Relaxed point defects in AlInSb2 (Pna21)

Each is one defect in a periodic cell, named by the atoms that it adds and removes. Nearby atoms may have rearranged, and its site needn't be the most stable one. Unless it was free, the lattice is the bulk crystal's, which may come from another functional.

One Sb vacancy (Al12In12Sb23, charge +3), relaxed in r2SCAN+rVV10:
47
Lattice="-7.7222 0 7.3614 0 -8.9257 7.3614 7.7222 8.9257 7.3614" pbc="T T T"
Sb 0.653 0.942 2.602
Al -0.648 -1.149 3.653
Sb -0.608 -0.956 6.33
Sb 3.355 5.496 6.419
Sb -0.73 -5.743 6.525
Sb -4.54 1.222 6.458
Sb -0.662 3.264 6.537
Sb 3.183 1.214 6.557
In 0.665 -3.376 6.746
In -3.242 -1.115 7.284
Al 0.668 1.124 7.374
Al 4.535 3.33 7.402
Sb -3.35 -5.477 9.98
Sb 0.598 1.063 10.03
Sb -3.343 3.335 9.994
Sb 4.392 3.418 10.05
Sb -3.205 -1.25 10.102
Sb 0.674 5.685 10.136
Sb -7.04 -3.297 10.225
Sb 4.531 -1.118 10.21
Sb 4.553 7.715 10.197
In -4.553 -7.842 11.005
In 7.011 3.312 11.048
Al 3.2 5.574 11.012
Al -4.503 -3.359 11.071
In -4.519 1.045 11.134
In -0.678 3.391 11.051
In -0.92 -6.054 11.154
Al 3.783 -3.391 11.219
Al -0.927 -0.683 11.197
In 3.175 1.154 11.169
Sb -4.31 -3.423 13.723
Sb 3.268 5.491 13.67
Sb -0.542 7.878 13.696
Sb -0.568 -1.002 13.758
Sb -0.687 3.289 13.867
Sb 3.171 1.2 13.95
Al -7.04 -7.837 14.665
Al -3.207 -5.614 14.702
In 0.692 -3.33 14.681
Al 0.64 1.168 14.727
Al 4.469 3.377 14.683
In -3.191 -1.077 14.774
In 4.588 -1.081 14.761
In 0.671 5.579 14.753
Sb 0.547 1.045 17.374
Al -0.623 -1.109 18.397

One Sb vacancy (Al12In12Sb23, charge -3), loosely relaxed in r2SCAN+rVV10:
47
Lattice="-7.7222 0 7.3614 0 -8.9257 7.3614 7.7222 8.9257 7.3614" pbc="T T T"
In 0.098 1.303 2.663
Al -0.748 -0.94 3.833
Sb -0.67 3.24 6.176
Sb 3.293 5.543 6.317
Sb -0.742 -5.48 6.386
Sb -0.573 -0.986 6.501
Sb 3.149 1.249 6.54
Sb -4.603 1.281 6.55
Al 0.546 -7.567 7.388
Al 0.596 1.258 7.415
Al 4.465 3.392 7.356
In 0.699 -3.3 7.538
In -3.231 -1.032 7.482
Sb -3.324 3.432 10.029
Sb 4.381 3.484 10.026
Sb -2.879 -5.588 10.105
Sb 0.545 1.032 10.088
Sb -6.937 -3.046 10.236
Sb 4.535 -1.181 10.183
Sb 0.617 5.669 10.194
Sb 0.539 -3.591 10.338
Sb -3.23 -1.072 10.318
Sb 4.469 7.695 10.26
In -4.5 -7.706 11.048
Al -4.336 -3.419 11.009
Al 3.132 -3.333 10.978
Al -0.617 -1.228 11.013
In -4.945 1.25 11.03
In 7.061 3.534 10.953
In 3.191 1.129 11.066
In -0.735 3.346 11.098
Al 3.127 5.573 11.083
Sb -4.416 -3.442 13.714
Sb -0.537 -1.026 13.712
Sb 3.288 5.535 13.756
Sb 3.172 1.244 13.905
Sb -0.692 3.347 13.934
Al -3.089 -5.563 14.708
In 0.614 -3.458 14.695
In -3.19 -1.077 14.7
Al 0.628 1.154 14.731
In 4.531 -1.094 14.786
Al 4.5 3.388 14.807
In 0.66 5.709 14.772
Sb 0.548 1.122 17.403
Al -0.66 -1.069 18.407
Sb -0.568 -0.897 21.081

One Sb vacancy (Al12In12Sb23, charge +1), relaxed in r2SCAN+rVV10:
47
Lattice="-7.7222 0 7.3614 0 -8.9257 7.3614 7.7222 8.9257 7.3614" pbc="T T T"
Al -0.557 -1.263 3.843
Sb 3.31 5.523 6.317
Sb 3.118 1.226 6.416
Sb -0.701 -5.564 6.48
Sb -0.536 -1.01 6.478
Sb -4.46 1.202 6.512
Sb -0.669 3.229 6.527
Al 4.456 3.348 7.316
In 0.747 -3.33 7.447
In -3.201 -1.156 7.444
Al 0.686 1.157 7.488
Sb 4.397 3.426 9.998
Sb -3.007 -5.554 10.077
Sb 0.553 0.996 10.127
Sb -3.45 3.378 10.055
Sb -6.877 -3.282 10.169
Sb 4.545 -1.167 10.154
Sb 0.697 5.643 10.18
Sb 4.681 7.742 10.213
Sb 0.594 -3.308 10.271
Sb -3.404 -1.02 10.254
In -5.279 1.248 10.946
In -4.467 -7.787 11.014
Al -4.335 -3.39 11.047
Al 3.187 -3.297 11.001
In 7.036 3.378 10.984
Al 3.252 5.57 11.042
In -0.28 -5.926 11.056
Al -0.817 -1.093 11.076
In 3.198 1.109 11.102
In -0.767 3.313 11.056
Sb -4.388 -3.425 13.708
Sb -0.576 -1.03 13.728
Sb 3.341 5.464 13.709
Sb -0.591 7.849 13.674
Sb 3.172 1.212 13.917
Sb -0.713 3.28 13.88
Al -7.051 -7.758 14.149
In 0.685 -3.356 14.706
In -3.214 -1.057 14.695
Al 0.627 1.137 14.707
In 0.709 5.566 14.7
Al -3.205 -5.541 14.758
In 4.521 -1.105 14.754
Al 4.515 3.325 14.772
Sb 0.602 1.046 17.384
Al -0.643 -1.137 18.344

One Sb vacancy (Al12In12Sb23, charge -1), relaxed in r2SCAN+rVV10:
47
Lattice="-7.7222 0 7.3614 0 -8.9257 7.3614 7.7222 8.9257 7.3614" pbc="T T T"
Sb 0.533 1.077 2.701
Al -0.609 -1.147 3.709
Sb 3.207 5.468 6.055
Sb -0.414 -1.164 6.392
Sb -4.562 1.165 6.493
Sb 3.183 1.191 6.49
Sb -0.706 3.241 6.543
Sb -0.525 -5.477 6.616
In -3.08 -1.105 7.295
Al 0.632 1.094 7.324
Al 4.432 3.403 7.291
In 0.995 -3.24 7.938
Sb 0.539 1.043 10.019
Sb 4.428 3.432 9.996
Sb -3.518 3.455 9.962
Sb -2.975 -5.5 10.095
Sb -6.983 -3.265 10.137
Sb -3.099 -1.269 10.13
Sb 4.285 -1.392 10.186
Sb 4.561 7.673 10.188
Sb 0.648 5.661 10.258
Al 2.305 -3.562 10.615
In -4.466 -7.798 11.022
Al -4.426 -3.437 10.956
In -4.538 1.042 11.013
In 3.203 1.09 11.045
In -0.858 3.376 11.019
In -0.123 -5.166 11.134
Al -0.68 -1.022 11.135
In 7.083 3.373 11.109
Al 3.21 5.54 11.085
Sb -4.388 -3.434 13.602
Sb 3.349 5.464 13.745
Sb -0.615 7.926 13.69
Sb -0.498 -1.074 13.777
Sb -0.727 3.284 13.845
Sb 3.225 1.246 13.899
Al -7.108 -7.779 14.735
Al -3.252 -5.582 14.662
In 4.449 -1.206 14.685
In -3.187 -1.139 14.732
Al 0.664 1.165 14.705
In 0.676 5.602 14.672
In 0.744 -3.443 14.807
Al 4.639 3.354 14.775
Sb 0.545 1.017 17.388
Al -0.81 -1.155 18.38

One Sb vacancy (Al12In12Sb23, charge -2, atomic moments summing to 0.5 μB), loosely relaxed in r2SCAN+rVV10:
47
Lattice="-7.7222 0 7.3614 0 -8.9257 7.3614 7.7222 8.9257 7.3614" pbc="T T T"
Sb 0.603 1.016 2.695
Al -0.6 -1.163 3.696
Sb 3.179 5.492 6.043
Sb -0.432 -1.151 6.373
Sb -4.546 1.172 6.539
Sb 3.18 1.203 6.475
Sb -0.56 -5.518 6.589
Sb -0.712 3.25 6.563
Al 0.634 1.099 7.344
Al 4.411 3.43 7.281
In -3.063 -1.105 7.386
In 0.928 -3.285 7.885
Sb 0.509 1.028 10.032
Sb 4.448 3.472 9.988
Sb -3.651 3.595 10.012
Sb -3.014 -5.515 10.083
Sb -6.932 -3.263 10.138
Sb 4.277 -1.368 10.184
Sb -2.838 -1.286 10.214
Sb 4.561 7.688 10.186
Sb 0.63 5.64 10.278
Al 1.933 -3.307 10.638
Al -4.353 -3.373 10.952
In -4.425 1.028 10.979
In 3.188 1.13 10.999
In -0.932 3.36 10.999
In -4.471 -7.802 11.061
In -0.189 -5.258 11.105
Al -0.183 -1.397 11.058
In 7.101 3.375 11.092
Al 3.201 5.557 11.093
Sb -4.404 -3.419 13.603
Sb -0.508 -1.073 13.732
Sb -0.63 7.914 13.692
Sb -0.743 3.27 13.841
Sb 3.349 5.491 13.758
Sb 3.196 1.248 13.871
Al -7.107 -7.796 14.734
Al -3.262 -5.546 14.719
In 4.42 -1.201 14.682
In -3.172 -1.123 14.729
Al 0.643 1.135 14.708
In 0.665 5.586 14.67
In 0.724 -3.4 14.82
Al 4.604 3.346 14.763
Sb 0.552 1.008 17.396
Al -0.823 -1.157 18.376

One Al vacancy (Al11In12Sb24, charge -3), loosely relaxed in r2SCAN+rVV10:
47
Lattice="-7.7222 0 7.3614 0 -8.9257 7.3614 7.7222 8.9257 7.3614" pbc="T T T"
Sb 0.534 0.992 2.366
Al -0.592 -1.042 3.673
Sb 3.331 5.523 6.332
Sb -0.561 -1.035 6.354
Sb 3.167 1.212 6.511
Sb -0.671 3.255 6.506
Sb -0.563 -5.905 6.603
In 0.575 -3.444 7.312
In -3.233 -0.966 7.307
Al 0.64 1.107 7.375
Al 4.503 3.356 7.357
Sb -3.288 -5.499 10.008
Sb 0.561 1.009 10.047
Sb -3.328 3.392 10.001
Sb 4.436 3.433 10.034
Sb 0.67 -3.308 10.181
Sb -7.049 -3.249 10.192
Sb -3.179 -1.178 10.173
Sb 4.568 -1.212 10.189
Sb 0.687 5.661 10.212
Sb 4.564 7.736 10.194
In -0.618 -5.725 11.02
Al -4.492 -3.354 11.012
Al 3.214 -3.37 11.01
Al -0.652 -1.165 11.037
In -4.693 1.081 11.021
In 3.199 1.104 11.077
In -0.701 3.332 11.054
Al 3.24 5.583 11.058
In -4.513 -7.8 11.155
In 7.065 3.368 11.175
Sb -4.442 -3.459 13.697
Sb -0.546 -1.037 13.711
Sb 3.298 5.523 13.727
Sb 3.195 1.227 13.905
Sb -0.676 3.275 13.886
Sb -4.814 -7.677 13.965
Al -3.242 -5.666 14.652
In 0.695 -3.365 14.742
In -3.2 -1.133 14.715
In 4.668 -1.091 14.704
Al 0.659 1.126 14.746
Al 4.603 3.398 14.67
In 0.61 5.68 14.695
Sb 0.561 1.034 17.404
Al -0.636 -1.13 18.501
Sb -0.423 -0.805 21.142

One Al vacancy (Al11In12Sb24, charge -2, atomic moments summing to 0.5 μB), relaxed in r2SCAN+rVV10:
47
Lattice="-7.7222 0 7.3614 0 -8.9257 7.3614 7.7222 8.9257 7.3614" pbc="T T T"
Sb 0.543 0.973 2.338
Al -0.595 -1.033 3.681
Sb 3.328 5.52 6.337
Sb -0.589 -1.059 6.363
Sb 3.158 1.219 6.509
Sb -0.666 3.242 6.502
Sb -0.567 -5.899 6.561
In 0.625 -3.454 7.34
In -3.258 -0.969 7.33
Al 0.637 1.09 7.384
Al 4.502 3.359 7.362
Sb -3.274 -5.507 10.024
Sb -3.33 3.4 10.002
Sb 4.431 3.434 10.04
Sb 0.559 1.012 10.052
Sb -7.039 -3.251 10.2
Sb 0.669 -3.317 10.192
Sb -3.181 -1.164 10.177
Sb 4.56 -1.207 10.189
Sb 0.683 5.663 10.222
Sb 4.567 7.739 10.203
In -0.599 -5.74 11.021
Al 3.217 -3.367 11.017
Al -4.478 -3.341 11.009
Al -0.652 -1.163 11.033
In -4.697 1.098 11.025
In -4.529 -7.796 11.14
In 3.193 1.103 11.071
In -0.707 3.333 11.053
In 7.072 3.353 11.126
Al 3.235 5.59 11.058
Sb -4.426 -3.437 13.69
Sb -0.557 -1.042 13.706
Sb 3.33 5.511 13.727
Sb -4.823 -7.637 13.949
Sb 3.182 1.202 13.897
Sb -0.679 3.296 13.884
Al -3.236 -5.639 14.662
In 0.692 -3.363 14.747
In -3.2 -1.109 14.721
In 4.666 -1.103 14.711
Al 0.644 1.128 14.727
Al 4.58 3.337 14.708
In 0.647 5.675 14.716
Sb 0.563 1.02 17.38
Al -0.648 -1.119 18.489
Sb -0.422 -0.789 21.135

One In vacancy (Al12In11Sb24, charge -3), relaxed in r2SCAN+rVV10:
47
Lattice="-7.7222 0 7.3614 0 -8.9257 7.3614 7.7222 8.9257 7.3614" pbc="T T T"
Sb 0.535 1.047 2.664
Al -0.611 -1.099 3.79
Sb 3.301 5.491 6.327
Sb -0.369 -1.297 6.437
Sb -4.572 1.197 6.547
Sb 3.147 1.202 6.518
Sb -0.717 3.26 6.5
Sb -0.533 -5.36 6.668
In -3.031 -1.067 7.32
Al 0.558 1.043 7.285
Al 4.496 3.34 7.355
Sb 0.686 -3.267 9.856
Sb -3.292 -5.495 10.025
Sb 0.534 0.997 9.995
Sb -3.331 3.449 9.998
Sb 4.448 3.422 10.04
Sb -7.031 -3.257 10.2
Sb -3.145 -1.224 10.182
Sb 4.538 -1.237 10.156
Sb 0.692 5.648 10.208
Sb 4.576 7.724 10.208
In -0.604 -5.47 11.03
Al 3.093 -3.356 11
Al -0.578 -1.245 11.015
In -4.533 1.088 11.028
In 3.17 1.084 11.022
In -0.699 3.31 11.026
In -4.527 -7.81 11.077
Al -4.48 -3.363 11.117
Al 3.237 5.567 11.054
In 7.062 3.353 11.22
Sb -0.575 -1.045 13.702
Sb 3.342 5.509 13.721
Sb -0.554 7.924 13.704
Sb -4.75 -3.444 13.774
Sb 3.172 1.234 13.869
Sb -0.68 3.281 13.863
Al -3.286 -5.476 14.641
In -3.266 -1.228 14.644
Al -7.158 -7.691 14.698
In 0.662 -3.368 14.73
In 4.531 -1.102 14.733
Al 0.63 1.115 14.725
Al 4.614 3.35 14.692
In 0.706 5.603 14.747
Sb 0.545 1.048 17.402
Al -0.658 -1.129 18.393

One In vacancy (Al12In11Sb24, charge -2, atomic moments summing to 0.5 μB), relaxed in r2SCAN+rVV10:
47
Lattice="-7.7222 0 7.3614 0 -8.9257 7.3614 7.7222 8.9257 7.3614" pbc="T T T"
Sb 0.527 1.057 2.663
Al -0.597 -1.106 3.748
Sb 3.284 5.493 6.333
Sb -0.319 -1.262 6.397
Sb -4.55 1.153 6.542
Sb 3.146 1.239 6.512
Sb -0.784 3.273 6.497
Sb -0.492 -5.37 6.671
In -3.013 -1.147 7.344
Al 0.578 1.074 7.315
Al 4.509 3.361 7.36
Sb 0.686 -3.267 9.834
Sb -3.295 -5.497 10.036
Sb 0.536 1.004 10.008
Sb 4.448 3.42 10.04
Sb -3.338 3.46 10.025
Sb -7.055 -3.278 10.166
Sb -3.142 -1.211 10.192
Sb 4.535 -1.233 10.168
Sb 0.695 5.653 10.211
Sb 4.576 7.725 10.217
In -0.611 -5.452 11.03
Al 3.082 -3.34 11.012
Al -0.57 -1.239 11.018
In -4.547 1.104 11.027
In 3.174 1.09 11.03
In -0.694 3.322 11.026
Al 3.242 5.563 11.049
In -4.535 -7.815 11.071
Al -4.514 -3.343 11.063
In 7.052 3.342 11.226
Sb -4.731 -3.384 13.735
Sb -0.578 -1.05 13.702
Sb 3.362 5.471 13.714
Sb -0.563 7.909 13.7
Sb 3.177 1.221 13.876
Sb -0.676 3.277 13.857
Al -7.145 -7.731 14.7
Al -3.355 -5.511 14.696
In 0.651 -3.382 14.741
In -3.262 -1.171 14.674
In 4.529 -1.113 14.74
Al 0.632 1.116 14.726
Al 4.635 3.32 14.704
In 0.713 5.594 14.72
Sb 0.542 1.049 17.402
Al -0.657 -1.127 18.39

One interstitial Sb atom (Al12In12Sb25, charge +1), relaxed in r2SCAN+rVV10:
49
Lattice="-7.7222 0 7.3614 0 -8.9257 7.3614 7.7222 8.9257 7.3614" pbc="T T T"
Sb 0.514 0.972 2.672
Al -0.683 -1.221 3.584
Sb -0.609 -1.16 6.229
Sb 3.332 5.577 6.345
Sb 3.281 1.272 6.446
Sb -0.709 -5.677 6.521
Sb -4.567 1.289 6.523
Sb -0.655 3.301 6.636
Al 0.737 0.97 7.044
In -3.222 -1.054 7.311
Al 4.531 3.436 7.333
In 0.648 -3.387 7.433
Sb -1.08 1.403 9.164
Sb 1.341 -0.001 9.557
Sb 4.454 3.549 9.993
Sb -3.371 -5.44 10.065
Sb -7.027 -3.314 10.14
Sb -3.52 3.693 10.061
Sb -3.261 -1.103 10.152
Sb 0.698 5.693 10.193
Sb 4.503 7.794 10.179
Sb 0.509 -3.348 10.293
Sb 4.593 -1.122 10.251
Al -0.734 -1.152 11.029
In -4.581 1.251 10.995
In -0.844 3.518 11.036
Al 3.223 5.633 11.037
In -4.596 -7.763 11.057
In -0.781 -5.734 11.124
Al -4.537 -3.288 11.088
Al 3.051 -3.133 11.082
In 3.29 1.282 11.132
In 7.057 3.335 11.065
Sb -4.44 -3.348 13.746
Sb -0.569 -1.011 13.678
Sb 3.306 5.518 13.689
Sb -0.542 7.898 13.732
Sb -0.674 3.258 13.828
Sb 3.16 1.274 13.925
Al -7.09 -7.791 14.738
In 0.74 -3.272 14.75
In 4.552 -1.034 14.734
Al 0.631 1.126 14.71
In 0.683 5.559 14.691
Al -3.269 -5.491 14.773
In -3.171 -1.063 14.789
Al 4.499 3.408 14.755
Sb 0.522 1.027 17.367
Al -0.613 -1.12 18.439

One interstitial Sb atom (Al12In12Sb25, charge +3), relaxed in r2SCAN+rVV10:
49
Lattice="-7.7222 0 7.3614 0 -8.9257 7.3614 7.7222 8.9257 7.3614" pbc="T T T"
Sb 0.552 0.994 2.652
Al -0.675 -1.141 3.637
Sb -0.563 -1.05 6.286
Sb 3.267 5.542 6.359
Sb -0.693 -5.68 6.482
Sb -4.51 1.247 6.506
Sb 3.182 1.207 6.542
Sb -0.68 3.221 6.477
In 0.67 -3.359 7.285
In -3.153 -1.06 7.348
Al 0.647 1.081 7.273
Al 4.471 3.349 7.366
Sb 0.689 0.738 9.909
Sb -3.319 -5.453 10.013
Sb 4.389 3.452 10.011
Sb 0.562 -3.347 10.103
Sb -3.301 3.43 10.055
Sb -7.057 -3.265 10.189
Sb -3.198 -1.178 10.157
Sb 4.57 -1.197 10.163
Sb 0.691 5.613 10.21
Sb 4.504 7.761 10.202
In -0.499 2.98 10.939
In -4.527 -7.75 11.042
In -0.719 -5.663 11.023
Al -4.52 -3.324 11.012
Al 3.03 -3.336 10.981
Al -0.705 -1.23 11.022
In 7.005 3.385 11.045
In -4.571 1.063 11.1
In 3.24 1.131 11.084
Al 3.253 5.587 11.078
Sb -1.903 5.514 12.037
Sb -4.421 -3.427 13.67
Sb -0.566 -1.005 13.666
Sb 3.349 5.537 13.712
Sb -0.56 7.914 13.68
Sb -0.694 3.294 13.847
Sb 3.194 1.278 13.862
Al -7.021 -7.739 14.728
Al -3.194 -5.525 14.691
In 0.505 -3.35 14.73
In -3.186 -1.136 14.674
Al 0.691 1.094 14.663
Al 4.529 3.399 14.728
In 4.519 -1.021 14.772
In 0.757 5.608 14.756
Sb 0.586 1.16 17.299
Al -0.537 -0.977 18.315

One interstitial Sb atom (Al12In12Sb25, charge -1), relaxed in r2SCAN+rVV10:
49
Lattice="-7.7222 0 7.3614 0 -8.9257 7.3614 7.7222 8.9257 7.3614" pbc="T T T"
Sb 0.552 0.96 2.695
Al -0.676 -1.176 3.691
Sb -0.601 -1.011 6.335
Sb 3.293 5.56 6.338
Sb 3.153 1.27 6.415
Sb -0.698 3.325 6.507
Sb -0.721 -5.631 6.561
Sb -4.565 1.262 6.586
Al 4.475 3.384 7.313
In -3.207 -1.078 7.435
Al 0.626 1.16 7.351
In 0.627 -3.297 7.472
Sb 1.51 -0.096 9.583
Sb -1.049 1.244 9.642
Sb 4.416 3.483 9.992
Sb -3.408 -5.541 10.065
Sb -3.476 3.638 10.07
Sb 0.728 5.689 10.145
Sb -7.133 -3.33 10.213
Sb -3.345 -1.372 10.25
Sb 4.638 -1.227 10.236
Sb 4.525 7.727 10.211
Sb 0.439 -3.344 10.306
Al -0.777 -1.066 11.025
In -4.468 1.125 10.971
In -4.581 -7.848 11.119
In -0.78 -5.729 11.062
Al -4.664 -3.471 11.12
Al 3.012 -3.195 11.055
In 6.989 3.309 11.101
In -0.789 3.552 11.107
Al 3.222 5.574 11.056
In 3.334 1.19 11.151
Sb -0.603 -0.927 13.672
Sb 3.297 5.515 13.711
Sb -0.553 7.927 13.727
Sb -4.471 -3.392 13.771
Sb 3.151 1.24 13.939
Sb -0.69 3.336 13.901
In 0.644 -3.257 14.664
Al 0.608 1.174 14.734
Al -7.108 -7.768 14.766
Al -3.221 -5.505 14.787
In 4.539 -1.076 14.754
In -3.232 -1.028 14.756
Al 4.466 3.381 14.762
In 0.679 5.618 14.762
Sb 0.53 1.035 17.403
Al -0.58 -1.149 18.426

One interstitial Sb atom (Al12In12Sb25, charge -3), relaxed in r2SCAN+rVV10:
49
Lattice="-7.7222 0 7.3614 0 -8.9257 7.3614 7.7222 8.9257 7.3614" pbc="T T T"
Sb 0.524 0.839 2.689
Al -0.699 -1.249 3.718
Sb 3.361 5.421 6.32
Sb -0.498 -1.108 6.364
Sb -0.577 3.223 6.423
Sb -4.471 1.153 6.474
Sb 3.245 1.222 6.525
Sb -0.592 -5.692 6.583
Al 0.708 1.064 7.344
In -3.134 -1.15 7.407
Al 4.64 3.328 7.409
In 0.815 -3.381 7.49
Sb -1.895 2.184 9.888
Sb -3.237 -5.567 10.039
Sb 0.687 0.922 9.99
Sb 4.483 3.458 10.075
Sb -7.013 -3.331 10.242
Sb -3.301 -1.306 10.228
Sb 4.611 -1.155 10.189
Sb 0.711 5.538 10.156
Sb 4.546 7.622 10.167
Sb 0.627 -3.109 10.311
In -4.474 -7.891 11.022
In -0.52 -5.624 10.959
Al 3.3 -3.321 11.026
Al -0.773 -1.021 11.026
Al -4.489 -3.487 11.091
In -4.473 1.134 11.078
In 3.259 1.146 11.088
In 7.11 3.29 11.112
Al 3.189 5.546 11.068
In -1.72 4.562 11.419
Sb -4.272 -3.553 13.741
Sb -0.525 -1.021 13.691
Sb 3.349 5.44 13.729
Sb -0.461 7.831 13.68
Sb -0.607 3.225 13.785
Sb 3.237 1.15 13.913
In 0.735 -3.358 14.708
In 4.622 -1.198 14.696
In -3.16 -1.138 14.715
Al 0.678 1.112 14.722
Al 4.566 3.301 14.737
Al -6.989 -7.866 14.764
In 0.697 5.484 14.78
Al -3.009 -5.764 14.894
Sb -4.817 -5.445 16.866
Sb 0.605 0.997 17.386
Al -0.541 -1.215 18.354

One interstitial Sb atom (Al12In12Sb25, charge -2, atomic moments summing to 0.4 μB), loosely relaxed in r2SCAN+rVV10:
49
Lattice="-7.7222 0 7.3614 0 -8.9257 7.3614 7.7222 8.9257 7.3614" pbc="T T T"
Sb 0.528 0.91 2.683
Al -0.662 -1.216 3.727
Sb 3.352 5.402 6.339
Sb -0.502 -1.101 6.375
Sb -4.492 1.106 6.421
Sb 3.239 1.207 6.534
Sb -0.554 3.23 6.469
Sb -0.6 -5.688 6.574
In -3.137 -1.163 7.401
Al 0.712 1.043 7.391
Al 4.639 3.314 7.42
In 0.774 -3.38 7.501
Sb -1.954 2.205 9.752
Sb -3.253 -5.548 10.046
Sb 0.661 0.955 10.04
Sb 4.479 3.44 10.08
Sb -7.008 -3.311 10.234
Sb -3.237 -1.277 10.233
Sb 4.609 -1.16 10.204
Sb 0.712 5.547 10.199
Sb 4.576 7.624 10.163
Sb 0.683 -3.142 10.327
In -4.487 -7.903 10.973
In -0.573 -5.594 11.002
Al 3.352 -3.357 11.043
Al -4.49 -3.45 11.098
Al -0.705 -1.061 11.052
In -4.498 1.103 11.078
In 3.251 1.136 11.104
In 7.108 3.306 11.106
Al 3.213 5.541 11.072
In -1.71 4.518 11.419
Sb -0.515 -1.04 13.714
Sb 3.343 5.431 13.737
Sb -0.475 7.832 13.693
Sb -4.31 -3.516 13.752
Sb -0.615 3.21 13.787
Sb 3.24 1.143 13.926
Al -6.997 -7.858 14.741
Al -3.066 -5.767 14.717
In 4.613 -1.209 14.694
In -3.137 -1.132 14.744
Al 0.683 1.106 14.721
Al 4.568 3.299 14.74
In 0.748 -3.345 14.759
In 0.689 5.482 14.77
Sb -4.786 -5.454 16.786
Sb 0.59 1.011 17.377
Al -0.541 -1.194 18.365

One interstitial In atom (Al24In25Sb48, charge +1), relaxed in r2SCAN+rVV10:
97
Lattice="-7.7222 -8.9257 -7.3614 -7.7222 8.9257 -7.3614 15.4445 0 -7.3614" pbc="T T T"
Sb 0.572 1.033 -19.396
Al 3.24 -3.358 -18.4
Al -0.613 -1.135 -18.399
In -4.537 1.092 -18.401
In 3.194 1.079 -18.379
Sb -8.274 -1.067 -15.752
Sb 3.303 -3.427 -15.736
Sb -0.546 -1.048 -15.734
Sb 3.191 5.505 -15.686
Sb -4.554 1.174 -15.585
Sb 3.155 1.177 -15.565
Sb -0.729 3.238 -15.566
Al -7.077 1.086 -14.778
Al 4.486 -5.576 -14.719
In 0.685 -3.363 -14.709
In -10.884 -1.112 -14.705
In -3.169 -1.123 -14.713
In 4.542 -1.123 -14.706
Al 0.628 1.109 -14.722
Al -3.249 3.325 -14.728
Al 4.47 3.323 -14.719
In 0.544 5.573 -14.656
Sb 0.562 -7.916 -12.054
Sb -3.267 -5.513 -12.055
Sb 4.419 -5.516 -12.054
Sb -7.059 0.837 -12.124
Sb 0.564 1.016 -12.057
Sb -3.302 3.397 -12.062
Sb 4.431 3.412 -12.054
Sb 8.285 1.013 -12.039
Sb -10.994 3.405 -12.034
Sb -6.988 -3.326 -11.892
Sb 0.731 -3.292 -11.889
Sb 8.387 -3.285 -11.912
Sb -10.866 -1.218 -11.889
Sb -3.11 -1.242 -11.889
Sb 4.564 -1.212 -11.89
Sb 0.709 5.633 -11.853
Sb 8.436 5.64 -11.873
Sb 4.583 7.711 -11.872
Al 10.888 -3.34 -11.062
In -8.263 3.111 -11.12
Al -0.632 7.78 -11.051
In -8.396 -5.596 -11.027
In -0.653 -5.59 -11.027
In 7.029 -5.593 -11.022
Al -4.466 -3.373 -11.04
Al 3.243 -3.362 -11.038
Al -8.347 -1.216 -11.042
Al -0.595 -1.153 -11.041
Al 7.078 -1.136 -11.042
In -4.474 1.058 -11.03
In 3.185 1.093 -11.04
In 10.902 1.128 -11.021
In -0.681 3.322 -11.03
In 7.048 3.335 -11.026
Al -4.461 5.554 -11.035
Al 3.244 5.562 -11.038
In -9.578 5.534 -9.792
Sb -4.412 -3.438 -8.368
Sb 3.315 -3.432 -8.371
Sb -8.283 -1.06 -8.383
Sb -0.532 -1.046 -8.371
Sb 7.143 -1.02 -8.378
Sb -4.386 5.492 -8.37
Sb 3.312 5.491 -8.371
Sb -4.551 -7.738 -8.196
Sb -8.439 -5.661 -8.208
Sb -0.698 -5.681 -8.199
Sb -4.551 1.184 -8.214
Sb 3.164 1.195 -8.224
Sb 10.868 1.211 -8.205
Sb -8.397 3.192 -8.195
Sb -0.703 3.254 -8.21
Sb 7.017 3.263 -8.206
Al -3.218 -5.588 -7.357
In -7.04 -3.367 -7.367
In 0.689 -3.373 -7.364
In -3.161 -1.121 -7.383
In 4.523 -1.108 -7.351
Al 0.647 1.121 -7.385
Al 8.344 1.121 -7.358
Al -3.22 3.327 -7.359
Al 4.494 3.334 -7.365
In 0.689 5.552 -7.355
Al -7.059 -7.745 -7.327
In 12.242 -1.077 -7.318
Al -7.052 1.039 -7.338
In -6.988 5.564 -7.323
Sb 0.619 1.066 -4.72
Sb -3.29 3.423 -4.694
Sb 0.73 -3.315 -4.528
Sb -3.15 -1.171 -4.545
Sb 4.567 -1.218 -4.533
Al -0.565 -1.064 -3.723
In 3.227 1.105 -3.661
Sb -0.521 -0.987 -0.994
